Relaxed surfaces of Hf3B5Hg (P-3m1)

Miller indices refer to the conventional cell with roughly a = 3.1 Å, c = 24.9 Å. A slab's termination, or an adsorbate's site, needn't be the most stable one. Unless it was free, the lattice is the bulk crystal's, which may come from another functional.

A (0001) slab (10 B, 6 Hf and 2 Hg atoms), relaxed in r2SCAN:
18
Lattice="3.1548 0 0 -1.5774 2.7321 0 0 0 37.0518" pbc="T T F"
Hg 1.577 0.911 7.438
Hf 0 0 9.906
B 1.577 0.911 11.579
B 0 1.821 11.573
Hf 0 0 13.317
B 1.577 0.911 15.057
B 0 1.821 15.054
Hf 0 0 16.798
B 1.577 0.911 18.527
B 0 1.821 18.525
Hf 0 0 20.254
B 1.577 0.911 21.997
B 0 1.821 21.995
Hf 0 0 23.734
B 1.577 0.911 25.479
B 0 1.821 25.472
Hf 0 0 27.146
Hg 0 1.821 29.614

A (10-15) slab (50 B, 30 Hf and 10 Hg atoms), relaxed in r2SCAN:
90
Lattice="3.1548 0 0 1.5774 28.0914 0 0 0 28.1453" pbc="T T F"
Hf 3.155 7.229 7.484
B 1.577 5.587 7.758
Hf 1.577 3.165 8.44
B 3.155 5.1 8.434
B 3.155 1.368 8.49
Hg 1.577 9.346 8.888
Hg 1.577 12.386 8.924
B 1.577 0.848 9.107
B 3.155 25.181 9.101
Hf 1.577 26.986 9.085
B 1.577 20.851 9.682
Hf 3.155 22.672 9.676
B 1.577 24.634 9.703
Hf 1.577 6.211 10.042
B 3.155 4.282 10.055
B 3.155 16.517 10.279
Hf 1.577 18.345 10.277
B 3.155 20.303 10.28
B 3.155 28.041 10.728
Hf 3.155 14.112 10.819
Hf 3.155 1.901 10.868
B 1.577 3.853 10.856
B 1.577 15.979 10.88
Hg 3.155 10.893 11.221
B 1.577 23.706 11.314
Hf 3.155 25.645 11.466
B 1.577 27.581 11.505
Hg 3.155 7.92 11.841
B 3.155 19.365 11.908
Hf 1.577 21.308 12.057
B 3.155 23.24 12.09
B 1.577 2.982 12.488
Hf 3.155 4.864 12.484
B 1.577 15.005 12.494
Hf 3.155 16.958 12.652
B 1.577 18.897 12.686
B 1.577 26.694 13.095
Hf 1.577 0.564 13.193
Hf 1.577 12.625 13.213
B 3.155 2.539 13.285
B 3.155 14.531 13.26
B 3.155 22.343 13.685
Hg 1.577 9.601 13.755
Hf 1.577 24.282 13.775
B 3.155 26.229 13.867
B 1.577 17.996 14.278
Hg 1.577 6.533 14.39
Hf 3.155 19.943 14.371
B 1.577 21.882 14.461
B 3.155 1.603 14.886
Hf 1.577 3.508 14.932
B 3.155 13.595 14.86
Hf 1.577 15.57 14.952
B 3.155 17.531 15.05
B 3.155 25.328 15.459
Hf 1.577 27.267 15.493
B 1.577 1.129 15.651
Hf 3.155 11.269 15.662
B 1.577 13.152 15.657
B 1.577 20.985 16.055
Hf 3.155 22.917 16.088
B 1.577 24.861 16.237
Hg 3.155 8.214 16.304
B 3.155 16.644 16.641
Hf 1.577 18.58 16.679
B 3.155 20.519 16.832
Hg 3.155 5.241 16.925
B 1.577 0.155 17.265
Hf 3.155 2.022 17.326
B 1.577 12.281 17.289
Hf 3.155 14.233 17.277
B 1.577 16.184 17.418
B 1.577 23.922 17.866
Hf 3.155 25.88 17.868
B 1.577 27.708 17.867
Hf 1.577 9.923 18.104
B 3.155 11.852 18.091
B 3.155 19.591 18.442
Hf 1.577 21.553 18.469
B 3.155 23.374 18.463
B 1.577 15.286 19.038
B 1.577 19.044 19.044
Hf 3.155 17.239 19.061
Hg 1.577 3.747 19.221
Hg 1.577 6.788 19.257
B 3.155 11.034 19.711
Hf 1.577 12.968 19.705
B 3.155 14.765 19.655
B 1.577 10.546 20.387
Hf 3.155 8.905 20.661

A (01-14) slab (50 B, 30 Hf and 10 Hg atoms), relaxed in r2SCAN:
90
Lattice="3.1548 0 0 0 26.869 0 0 0 28.2339" pbc="T T F"
Hf 0 17.698 7.775
B 1.577 19.46 7.941
Hg 1.577 12.06 8.432
B 1.577 4.635 8.516
B 0 19.916 8.601
Hg 0 9.387 8.686
Hf 1.577 21.859 8.759
B 0 23.652 8.923
B 0 4.827 8.971
Hf 0 14.619 8.959
Hf 1.577 6.824 9.194
B 1.577 16.449 9.232
B 1.577 24.157 9.564
Hf 0 26.116 9.707
B 1.577 1.067 9.847
B 0 16.805 10.06
Hf 1.577 18.712 10.255
B 0 20.678 10.304
B 0 1.543 10.515
Hf 1.577 3.517 10.571
B 0 5.563 10.669
B 1.577 21.063 11.126
Hf 0 22.993 11.249
B 1.577 24.946 11.25
Hg 1.577 10.423 11.438
Hg 0 12.974 11.366
B 1.577 5.948 11.496
Hf 1.577 15.606 11.524
Hf 0 7.858 11.607
B 0 17.498 11.783
B 0 25.345 12.063
Hf 1.577 0.412 12.178
B 0 2.37 12.177
B 1.577 17.887 12.6
Hf 0 19.854 12.708
B 1.577 21.804 12.796
B 1.577 2.781 12.979
Hf 0 4.753 13.046
B 1.577 6.721 13.154
B 0 22.197 13.611
Hf 1.577 24.162 13.655
B 0 26.114 13.713
B 0 7.12 13.972
Hf 1.577 9.016 14.137
Hg 0 11.596 14.111
Hg 1.577 14.162 14.123
Hf 0 16.742 14.097
B 1.577 18.638 14.262
B 1.577 26.513 14.521
Hf 0 1.596 14.579
B 1.577 3.561 14.623
B 0 19.037 15.08
Hf 1.577 21.005 15.188
B 0 22.977 15.255
B 0 3.954 15.438
Hf 1.577 5.903 15.526
B 0 7.871 15.634
B 1.577 23.388 16.057
Hf 0 25.346 16.056
B 1.577 0.413 16.171
B 1.577 8.26 16.451
Hf 1.577 17.9 16.627
Hf 0 10.152 16.71
B 0 19.81 16.738
Hg 0 15.335 16.796
Hg 1.577 12.784 16.868
B 0 0.812 16.984
Hf 1.577 2.765 16.985
B 0 4.694 17.108
B 1.577 20.195 17.565
Hf 0 22.241 17.663
B 1.577 24.215 17.719
B 1.577 5.08 17.93
Hf 0 7.045 17.979
B 1.577 8.952 18.174
B 0 24.691 18.387
Hf 1.577 26.511 18.527
B 0 1.601 18.67
B 0 9.309 19.002
Hf 0 18.934 19.04
B 1.577 2.105 19.311
Hf 1.577 11.139 19.275
B 1.577 20.93 19.263
Hf 0 3.899 19.474
Hg 1.577 16.371 19.548
B 1.577 5.841 19.633
B 0 21.123 19.718
Hg 0 13.698 19.802
B 0 6.298 20.293
Hf 1.577 8.06 20.459

A (10-14) slab (50 B, 30 Hf and 10 Hg atoms), relaxed in r2SCAN with the first 54 atoms held:
90
Lattice="3.1548 0 0 0 26.869 0 0 0 30.4569" pbc="T T F"
B 1.577 19.626 11.738
Hg 0 8.591 11.809
Hf 0 17.665 11.862
B 1.577 15.704 11.985
B 0 0.206 12.064
Hf 1.577 25.114 12.187
B 0 23.165 12.317
Hf 0 5.646 12.492
B 1.577 3.746 12.643
B 0 15.344 12.822
Hf 1.577 13.444 12.973
B 1.577 22.794 13.148
Hf 0 20.846 13.278
B 1.577 18.884 13.401
B 0 3.386 13.48
Hf 1.577 1.425 13.603
Hg 1.577 10.499 13.656
B 0 26.333 13.727
B 0 18.515 14.234
Hg 1.577 7.48 14.305
Hf 1.577 16.554 14.358
B 0 14.593 14.481
B 1.577 25.964 14.56
Hf 0 24.002 14.683
B 1.577 22.054 14.813
Hf 1.577 4.535 14.988
B 0 2.635 15.139
B 1.577 14.233 15.318
Hf 0 12.333 15.469
B 0 21.683 15.644
Hf 1.577 19.734 15.774
B 0 17.773 15.897
B 1.577 2.275 15.976
Hf 0 0.314 16.099
Hg 0 9.388 16.152
B 1.577 25.222 16.223
B 1.577 17.404 16.73
Hg 0 6.368 16.801
Hf 0 15.443 16.854
B 1.577 13.482 16.977
B 0 24.853 17.056
Hf 1.577 22.891 17.179
B 0 20.943 17.309
Hf 0 3.423 17.484
B 1.577 1.524 17.635
B 0 13.121 17.814
Hf 1.577 11.222 17.965
B 1.577 20.572 18.14
Hf 0 18.623 18.27
B 1.577 16.661 18.393
B 0 1.164 18.471
Hg 1.577 8.277 18.648
Hf 1.577 26.072 18.595
B 0 24.111 18.719
Hf 0 7.648 7.456
B 1.577 5.986 7.767
B 0 5.527 8.453
Hf 1.577 3.58 8.631
B 0 1.773 8.842
Hg 1.577 9.771 9.024
B 1.577 1.303 9.504
Hf 0 26.205 9.706
B 1.577 24.387 9.907
Hf 1.577 6.775 10.01
B 0 4.835 10.135
B 0 23.903 10.573
Hf 1.577 21.928 10.799
Hg 0 11.762 10.913
B 1.577 4.469 10.965
B 0 20.106 11.021
B 1.577 0.562 11.22
Hf 0 2.526 11.152
B 0 16.306 19.237
Hf 1.577 14.342 19.305
B 1.577 23.631 19.436
Hg 1.577 5.105 19.544
B 0 12.399 19.492
Hf 0 21.808 19.658
B 1.577 19.834 19.884
B 1.577 12.033 20.322
Hf 0 10.093 20.447
B 0 19.35 20.55
Hf 1.577 17.532 20.751
B 0 15.565 20.952
Hg 0 7.097 21.433
B 1.577 15.094 21.615
Hf 0 13.287 21.826
B 1.577 11.341 22.004
B 0 10.882 22.69
Hf 1.577 9.22 23.001

A (01-13) slab (40 B, 24 Hf and 8 Hg atoms), relaxed in r2SCAN with the first 31 atoms held:
72
Lattice="3.1548 0 0 -1.5774 25.8784 0 0 0 25.8362" pbc="T T F"
Hf 1.577 2.504 10.878
B 1.577 8.035 10.952
B 0 4.443 11.191
Hf 0 9.9 11.289
Hg 1.577 12.477 11.389
Hg 0 15.132 11.462
Hf 1.577 17.709 11.562
B 1.577 23.166 11.66
B 0 19.574 11.899
Hf 0 25.105 11.973
B 1.577 4.733 12.054
B 0 1.154 12.289
Hf 0 6.672 12.367
B 1.577 8.601 12.683
B 1.577 19.873 12.76
Hf 0 21.803 13.075
B 1.577 1.442 13.153
B 1.577 23.741 13.388
Hf 0 3.369 13.47
B 0 8.9 13.543
B 1.577 5.309 13.782
Hf 1.577 10.766 13.88
Hg 0 13.343 13.98
Hg 1.577 15.997 14.054
Hf 0 18.574 14.154
B 0 24.031 14.252
B 1.577 20.44 14.491
Hf 0 0.092 14.564
B 0 5.599 14.646
B 1.577 2.019 14.881
Hf 1.577 7.537 14.959
B 1.577 7.089 7.816
Hf 0 20.161 7.998
B 0 7.226 8.302
B 1.577 21.939 8.307
Hf 0 1.713 8.372
Hg 0 11.716 8.522
Hg 1.577 14.358 8.451
B 1.577 3.46 8.681
Hf 1.577 9.169 8.745
Hf 0 16.883 9.012
B 0 22.316 9.01
B 1.577 18.744 9.307
B 0 3.838 9.414
Hf 1.577 24.197 9.424
B 1.577 0.283 9.694
Hf 1.577 5.761 9.735
B 0 7.755 10.086
B 0 19.029 10.166
B 0 0.587 10.542
Hf 1.577 20.933 10.53
B 0 22.872 10.811
B 0 9.451 15.282
B 0 20.714 15.355
Hf 1.577 22.693 15.697
B 0 2.299 15.76
B 0 24.607 16.005
Hf 1.577 4.289 16.09
B 1.577 9.741 16.139
B 0 6.206 16.434
Hf 0 11.6 16.432
Hf 1.577 19.306 16.698
B 1.577 24.964 16.742
Hg 0 16.758 16.915
Hg 1.577 14.123 16.993
Hf 1.577 0.834 17.132
B 0 21.244 17.14
B 1.577 6.57 17.167
Hf 0 8.338 17.466
B 0 2.851 17.57
B 1.577 21.387 17.625
B 1.577 3.008 18.045

A (01-13) slab (40 B, 24 Hf and 8 Hg atoms), relaxed in r2SCAN with the first 28 atoms held:
72
Lattice="3.1548 0 0 -1.5774 25.8784 0 0 0 25.1309" pbc="T T F"
Hf 0 8.17 10.584
Hg 1.577 10.747 10.683
Hg 0 13.401 10.757
Hf 1.577 15.978 10.857
B 1.577 21.435 10.955
B 0 17.844 11.194
B 1.577 3.003 11.349
Hf 0 23.374 11.267
B 1.577 25.302 11.584
Hf 0 4.941 11.662
B 1.577 6.871 11.978
B 1.577 18.143 12.054
Hf 0 20.072 12.37
B 0 25.59 12.448
B 1.577 22.011 12.683
Hf 0 1.639 12.764
B 0 7.17 12.838
B 1.577 3.578 13.077
Hf 1.577 9.035 13.175
Hg 0 11.612 13.275
Hg 1.577 14.266 13.349
Hf 0 16.843 13.448
B 0 22.3 13.546
B 1.577 18.709 13.785
B 0 3.868 13.94
Hf 1.577 24.24 13.859
B 1.577 0.289 14.175
Hf 1.577 5.806 14.253
Hf 0 0.002 7.679
B 0 5.493 7.785
Hg 1.577 12.536 7.771
B 1.577 20.448 7.796
Hf 1.577 7.152 7.946
Hg 0 9.798 7.86
B 1.577 1.716 8.003
Hf 0 15.159 8.26
B 0 20.603 8.286
B 0 2.127 8.702
B 1.577 16.829 8.682
Hf 1.577 22.57 8.73
Hf 1.577 4.066 9.006
B 0 24.469 9
B 0 17.231 9.433
B 0 5.986 9.45
Hf 1.577 19.174 9.742
B 1.577 24.769 9.848
B 0 21.15 10.086
Hf 1.577 0.77 10.225
B 1.577 6.303 10.267
B 0 2.719 10.479
B 0 7.728 14.559
B 0 19.008 14.631
Hf 1.577 20.946 14.906
B 0 0.58 15.045
B 0 22.828 15.28
Hf 1.577 2.556 15.387
B 1.577 8.002 15.387
B 0 4.487 15.732
Hf 0 9.841 15.959
Hf 1.577 17.753 16.026
B 1.577 23.123 16.129
Hg 1.577 12.49 16.186
Hg 0 15.181 16.215
B 1.577 4.849 16.448
B 0 19.57 16.43
Hf 0 25.027 16.403
B 0 1.115 16.846
Hf 0 6.683 16.858
B 1.577 8.479 17.059
B 1.577 19.96 17.117
B 1.577 1.271 17.335
Hf 0 21.71 17.448

A (01-13) slab (40 B, 24 Hf and 8 Hg atoms), relaxed in r2SCAN:
72
Lattice="3.1548 0 0 -1.5774 25.8784 0 0 0 25.4425" pbc="T T F"
B 1.577 6.97 7.657
B 0 7.13 8.129
B 0 25.595 8.138
Hf 0 20.052 8.177
Hf 0 1.47 8.284
Hg 0 11.668 8.317
Hg 1.577 14.362 8.381
Hf 1.577 9.086 8.524
B 1.577 21.771 8.476
B 1.577 3.329 8.653
Hf 0 16.855 9.147
B 0 22.195 9.167
B 0 3.723 9.342
Hf 1.577 24.17 9.368
B 1.577 18.673 9.523
Hf 1.577 5.675 9.608
B 1.577 0.22 9.787
B 0 7.711 9.892
B 0 18.975 10.376
B 0 0.532 10.61
B 1.577 8.014 10.741
Hf 1.577 20.869 10.726
Hf 1.577 2.45 10.891
B 0 22.833 10.909
B 0 4.387 11.101
Hf 0 9.91 11.059
Hg 1.577 12.495 11.152
Hg 0 15.049 11.428
Hf 1.577 17.651 11.746
B 1.577 23.147 11.756
B 1.577 4.715 11.943
Hf 0 25.072 12.021
B 0 19.528 12.137
Hf 0 6.673 12.184
B 0 1.137 12.306
B 1.577 8.629 12.456
B 1.577 19.846 12.987
B 1.577 1.459 13.137
B 0 8.947 13.306
Hf 0 21.801 13.259
Hf 0 3.403 13.422
B 1.577 23.76 13.499
B 1.577 5.328 13.687
Hf 1.577 10.823 13.696
Hg 0 13.426 14.015
Hg 1.577 15.979 14.29
B 0 24.088 14.341
Hf 0 18.564 14.384
B 0 5.642 14.534
Hf 0 0.146 14.552
Hf 1.577 7.606 14.716
B 1.577 20.46 14.701
B 1.577 2.064 14.833
B 0 9.5 15.067
B 0 20.763 15.55
B 0 2.376 15.656
Hf 1.577 22.799 15.834
B 1.577 9.801 15.92
Hf 1.577 4.304 16.075
B 0 24.752 16.101
B 0 6.28 16.276
Hf 0 11.619 16.296
B 1.577 25.145 16.79
Hf 1.577 19.389 16.919
B 1.577 6.703 16.966
Hg 1.577 14.112 17.062
Hg 0 16.807 17.125
Hf 1.577 1.127 17.159
B 0 2.879 17.304
Hf 0 8.423 17.265
B 0 21.344 17.314
B 1.577 21.505 17.785

A (10-10) slab (40 B, 24 Hf and 8 Hg atoms), relaxed in r2SCAN with the first 30 atoms held:
72
Lattice="3.1548 0 0 0 24.5461 0 0 0 25.9285" pbc="T T F"
B 0 0 11.143
B 0 3.468 11.143
B 0 6.939 11.143
Hg 0 11.026 11.143
B 0 17.596 11.143
B 0 21.077 11.143
B 1.577 0 12.054
B 1.577 3.47 12.054
B 1.577 6.95 12.054
Hg 1.577 13.52 12.054
B 1.577 17.607 12.054
B 1.577 21.078 12.054
Hf 0 1.728 12.964
Hf 0 5.209 12.964
Hf 0 8.613 12.964
Hf 0 15.933 12.964
Hf 0 19.337 12.964
Hf 0 22.818 12.964
B 1.577 0 13.875
B 1.577 3.468 13.875
B 1.577 6.939 13.875
Hg 1.577 11.026 13.875
B 1.577 17.596 13.875
B 1.577 21.077 13.875
B 0 0 14.786
B 0 3.47 14.786
B 0 6.95 14.786
Hg 0 13.52 14.786
B 0 17.607 14.786
B 0 21.078 14.786
Hf 0 8.456 7.549
Hf 0 1.733 7.609
Hf 0 19.361 7.606
Hg 1.577 11.004 8.112
B 1.577 0.169 8.479
B 1.577 3.301 8.477
B 1.577 7.063 8.492
B 1.577 17.788 8.488
B 1.577 20.922 8.477
Hg 0 13.568 9.017
B 0 0.028 9.289
B 0 3.448 9.286
B 0 6.936 9.321
B 0 17.646 9.284
B 0 21.061 9.288
Hf 1.577 15.97 10.14
Hf 1.577 5.185 10.196
Hf 1.577 22.815 10.177
Hf 1.577 1.734 10.317
Hf 1.577 8.654 10.252
Hf 1.577 19.35 10.319
Hf 1.577 5.196 15.609
Hf 1.577 22.812 15.611
Hf 1.577 15.892 15.676
Hf 1.577 19.361 15.733
Hf 1.577 1.731 15.751
Hf 1.577 8.576 15.789
B 0 3.485 16.641
B 0 6.9 16.645
B 0 17.61 16.608
B 0 21.099 16.643
B 0 24.518 16.64
Hg 0 10.978 16.912
B 1.577 6.758 17.44
B 1.577 17.483 17.437
B 1.577 24.377 17.45
B 1.577 3.624 17.451
B 1.577 21.245 17.452
Hg 1.577 13.542 17.817
Hf 0 5.186 18.322
Hf 0 22.813 18.32
Hf 0 16.09 18.379

A (01-12) slab (40 B, 24 Hf and 8 Hg atoms), relaxed in r2SCAN with the first 33 atoms held:
72
Lattice="3.1548 0 0 0 25.147 0 0 0 28.0643" pbc="T T F"
B 0 19.154 11.677
B 1.577 22.751 11.81
B 1.577 4.771 12.08
B 0 8.368 12.212
Hf 0 24.648 12.32
B 1.577 19.363 12.564
Hf 1.577 10.188 12.74
B 1.577 1.386 12.834
B 0 4.97 12.969
Hg 0 12.741 13.105
Hf 0 21.249 13.077
Hf 1.577 6.866 13.48
Hg 1.577 15.374 13.452
B 1.577 23.146 13.588
B 0 1.583 13.723
Hf 0 17.927 13.816
B 0 8.752 13.993
Hf 1.577 3.467 14.236
B 1.577 19.748 14.344
B 0 23.345 14.476
B 0 5.364 14.747
B 1.577 8.961 14.879
Hf 1.577 0.095 14.987
B 0 19.957 15.231
Hf 0 10.782 15.407
B 0 1.979 15.501
B 1.577 5.563 15.636
Hf 1.577 21.843 15.744
Hg 1.577 13.335 15.772
Hf 0 7.46 16.147
Hg 0 15.968 16.119
B 0 23.739 16.255
B 1.577 2.176 16.39
B 1.577 0.361 7.805
B 0 0.49 8.31
Hf 1.577 5.774 8.262
B 1.577 21.996 8.584
B 0 7.476 8.769
Hf 1.577 2.374 8.951
B 0 22.08 9.096
B 0 4.234 9.43
B 1.577 7.798 9.492
Hf 1.577 24.07 9.637
Hf 0 9.558 10.091
B 0 0.834 10.158
Hg 1.577 12.148 10.159
B 1.577 4.436 10.302
Hg 0 14.82 10.421
Hf 1.577 20.647 10.478
Hf 0 6.265 10.869
B 0 22.544 10.922
B 1.577 1.025 11.036
Hf 1.577 17.307 11.227
B 1.577 8.163 11.34
Hf 0 2.903 11.581
Hf 1.577 18.523 16.496
B 1.577 9.374 16.68
Hf 0 4.021 16.853
B 0 20.365 17.015
B 1.577 23.963 17.127
Hf 0 0.666 17.546
B 1.577 5.927 17.48
B 0 9.686 17.474
B 1.577 20.555 17.899
B 0 6.048 17.984
Hf 1.577 11.293 18.081
Hf 0 22.454 18.366
Hg 0 13.831 18.822
Hg 1.577 16.503 19.028
Hf 0 19.087 19.127
B 1.577 20.971 19.712
B 0 21.073 20.22

A (01-12) slab (40 B, 24 Hf and 8 Hg atoms), relaxed in r2SCAN with the first 30 atoms held:
72
Lattice="3.1548 0 0 0 25.147 0 0 0 25.3968" pbc="T T F"
B 0 18.769 10.65
Hf 0 9.595 10.827
B 0 0.792 10.92
B 1.577 4.376 11.056
Hg 1.577 12.148 11.191
Hf 1.577 20.656 11.163
Hg 0 14.78 11.538
Hf 0 6.272 11.566
B 0 22.552 11.674
B 1.577 0.989 11.81
Hf 1.577 17.333 11.903
B 1.577 8.159 12.079
Hf 0 2.874 12.323
B 0 19.154 12.431
B 1.577 22.751 12.563
B 1.577 4.771 12.834
B 0 8.368 12.966
Hf 0 24.648 13.074
B 1.577 19.363 13.317
Hf 1.577 10.188 13.494
B 1.577 1.386 13.587
B 0 4.97 13.722
Hf 0 21.249 13.83
Hg 0 12.741 13.858
Hf 1.577 6.866 14.233
Hg 1.577 15.374 14.205
B 1.577 23.146 14.341
B 0 1.583 14.476
Hf 0 17.927 14.57
B 0 8.752 14.746
B 1.577 3.632 7.833
B 0 7.289 7.776
Hf 0 23.502 7.854
Hf 1.577 8.921 8.125
B 1.577 18.291 8.095
B 0 3.766 8.307
Hg 0 11.535 8.283
B 1.577 0.048 8.35
Hg 1.577 14.224 8.499
Hf 0 20.008 8.495
Hf 1.577 5.782 8.83
Hf 0 16.823 9.049
B 1.577 21.962 9.014
B 0 0.345 9.117
B 0 7.592 9.488
Hf 1.577 2.206 9.657
B 1.577 18.565 9.816
B 0 22.158 9.887
B 0 4.181 10.146
B 1.577 7.794 10.331
Hf 1.577 24.023 10.463
Hf 1.577 3.499 14.934
B 1.577 19.728 15.065
B 0 23.341 15.251
B 0 5.364 15.51
B 1.577 8.957 15.581
Hf 1.577 0.169 15.74
B 0 19.93 15.909
B 0 2.03 16.28
Hf 0 10.699 16.348
B 1.577 5.56 16.383
Hf 1.577 21.74 16.567
Hf 0 7.513 16.902
Hg 1.577 13.298 16.898
B 1.577 2.327 17.046
Hg 0 15.987 17.114
B 0 23.755 17.09
B 1.577 9.23 17.302
Hf 1.577 18.6 17.271
Hf 0 4.02 17.543
B 0 20.232 17.621
B 1.577 23.889 17.564

A (01-11) slab (40 B, 24 Hf and 8 Hg atoms), relaxed in r2SCAN:
72
Lattice="3.1548 0 0 -1.5774 24.6977 0 0 0 25.5865" pbc="T T F"
Hg 0 13.948 7.478
B 1.577 7.098 7.595
Hf 1.577 22.753 7.811
B 1.577 3.428 8.065
B 0 7.171 8.096
Hf 1.577 19.442 8.274
B 0 24.401 8.419
Hf 1.577 16.235 8.527
B 0 3.485 8.553
Hf 1.577 8.967 8.899
B 0 21.207 8.924
Hf 1.577 5.469 9.25
Hg 0 11.457 9.157
B 1.577 24.662 9.186
B 0 17.881 9.311
Hf 1.577 1.808 9.779
B 1.577 21.334 9.808
B 0 7.356 9.95
B 1.577 17.964 10.213
B 0 3.781 10.386
Hg 1.577 13.905 10.383
Hf 0 23.127 10.478
B 1.577 7.456 10.843
Hf 0 19.753 10.941
B 0 0.29 11.016
Hf 0 16.392 11.24
B 1.577 3.925 11.267
Hf 0 9.224 11.574
B 1.577 21.574 11.637
B 1.577 0.454 11.893
Hf 0 5.821 11.948
B 1.577 18.128 12.044
Hg 1.577 11.701 12.269
Hf 0 2.32 12.451
B 0 21.714 12.529
B 1.577 7.661 12.643
B 0 18.246 12.943
B 1.577 4.192 13.057
Hf 1.577 23.587 13.135
Hg 0 14.206 13.318
B 0 7.778 13.543
Hf 1.577 20.086 13.638
B 1.577 0.755 13.694
B 0 4.332 13.95
Hf 1.577 16.682 14.013
Hf 1.577 9.514 14.346
B 0 21.982 14.32
B 0 0.919 14.57
Hf 1.577 6.154 14.645
B 0 18.451 14.744
Hf 1.577 2.779 15.109
Hg 0 12.001 15.203
B 1.577 22.126 15.2
B 0 7.943 15.374
B 1.577 18.551 15.637
B 0 4.573 15.779
Hf 0 24.099 15.808
B 1.577 8.026 16.276
Hf 0 20.438 16.337
B 0 1.244 16.401
Hg 1.577 14.45 16.429
B 1.577 4.7 16.662
Hf 0 16.94 16.687
B 1.577 22.422 17.033
Hf 0 9.672 17.06
B 1.577 1.505 17.167
Hf 0 6.465 17.312
B 1.577 18.735 17.491
B 0 22.479 17.522
Hf 0 3.154 17.776
B 0 18.809 17.992
Hg 1.577 11.959 18.109
